Relaxed structures: Cu3Sn with Ag on 9 of 30 Cu sites and Ga on 1 of 10 Sn sites

The cell and atoms relaxed within their starting symmetry. The learned potential PET-MAD chose the sites of any additives.

The crystal (Ag9Cu21GaSn9), relaxed in r2SCAN:
{"group": "Amm2", "cell": {"a": 4.347, "b": 5.805, "c": 48.835}, "sites": [["Ag", "2a", 0, 0, 0.5686], ["Ag", "2a", 0, 0, 0.7604], ["Ag", "2a", 0, 0, 0.8826], ["Ag", "2b", 0.5, 0, 0.2168], ["Ag", "2b", 0.5, 0, 0.3392], ["Ag", "4d", 0, 0.2455, 0.8175], ["Ag", "4e", 0.5, 0.2459, 0.2822], ["Cu", "2a", 0, 0, 0.6587], ["Cu", "2a", 0, 0, 0.9742], ["Cu", "2b", 0.5, 0, 0.0344], ["Cu", "2b", 0.5, 0, 0.1267], ["Cu", "2b", 0.5, 0, 0.4409], ["Cu", "4d", 0, 0.2158, 0.0199], ["Cu", "4d", 0, 0.2217, 0.112], ["Cu", "4d", 0, 0.229, 0.7046], ["Cu", "4d", 0, 0.23, 0.4275], ["Cu", "4e", 0.5, 0.2145, 0.0805], ["Cu", "4e", 0.5, 0.2202, 0.9887], ["Cu", "4e", 0.5, 0.2269, 0.6719], ["Cu", "4e", 0.5, 0.2308, 0.3953], ["Ga", "2a", 0, 0, 0.0662], ["Sn", "2a", 0, 0, 0.1607], ["Sn", "2a", 0, 0, 0.2564], ["Sn", "2a", 0, 0, 0.3778], ["Sn", "2a", 0, 0, 0.4755], ["Sn", "2b", 0.5, 0, 0.5326], ["Sn", "2b", 0.5, 0, 0.6231], ["Sn", "2b", 0.5, 0, 0.7217], ["Sn", "2b", 0.5, 0, 0.8434], ["Sn", "2b", 0.5, 0, 0.9397]]}
